Relaxed point defects in Y2C2S (C2/c)

Each is one defect in a periodic cell, named by the atoms that it adds and removes. Nearby atoms may have rearranged, and its site needn't be the most stable one. Unless it was free, the lattice is the bulk crystal's, which may come from another functional.

One interstitial He atom (C20HeS10Y20), relaxed in r2SCAN with the lattice free:
51
Lattice="6.9336 5.8201 -0.0459 -5.1969 5.7893 -6.4542 -1.69 7.7365 6.5065" pbc="T T T"
C -2.235 8.329 -6.265
Y -3.634 6.644 -5.534
S 1.304 10.574 -4.904
Y -0.689 8.676 -4.376
Y -0.712 12.444 -4.277
C -2.295 6.214 -3.477
C -2.075 10.303 -3.507
He -0.193 6.911 -3.006
C -3.117 7.09 -2.997
C 3.803 9.04 -3.048
C -3.089 10.982 -3.008
Y 2.479 6.922 -2.264
Y -4.459 8.847 -2.211
Y 2.445 10.741 -2.217
S 0.452 12.664 -1.654
S 0.444 16.517 -1.652
S 0.419 4.888 -1.632
S 0.446 8.841 -1.593
Y -1.602 3.024 -1.027
Y -1.57 10.773 -1.031
Y -1.572 14.625 -1.022
Y -1.631 6.886 -0.945
C 3.978 7.113 -0.282
C 3.952 11.017 -0.257
C -2.932 9.044 -0.25
C -2.948 12.904 -0.232
C 2.958 6.439 0.197
C -3.937 8.337 0.233
C 2.971 10.269 0.225
C -3.967 12.206 0.228
Y 1.597 4.706 0.988
Y 1.595 8.588 0.992
Y 1.621 12.446 0.97
Y 1.611 16.302 0.975
S -0.421 2.815 1.605
S -0.421 6.684 1.61
S -0.406 10.56 1.614
S -0.37 14.412 1.551
Y -2.436 8.569 2.22
Y 4.495 10.518 2.163
Y -2.496 12.331 2.208
C 3.105 8.349 2.979
C -3.822 10.249 3.013
C 3.123 12.227 2.959
C 2.137 12.941 3.442
C 2.106 9.046 3.465
Y 0.732 6.888 4.237
Y 0.748 10.764 4.269
S -1.281 8.776 4.842
Y 3.639 12.698 5.439
C 2.261 11.02 6.203
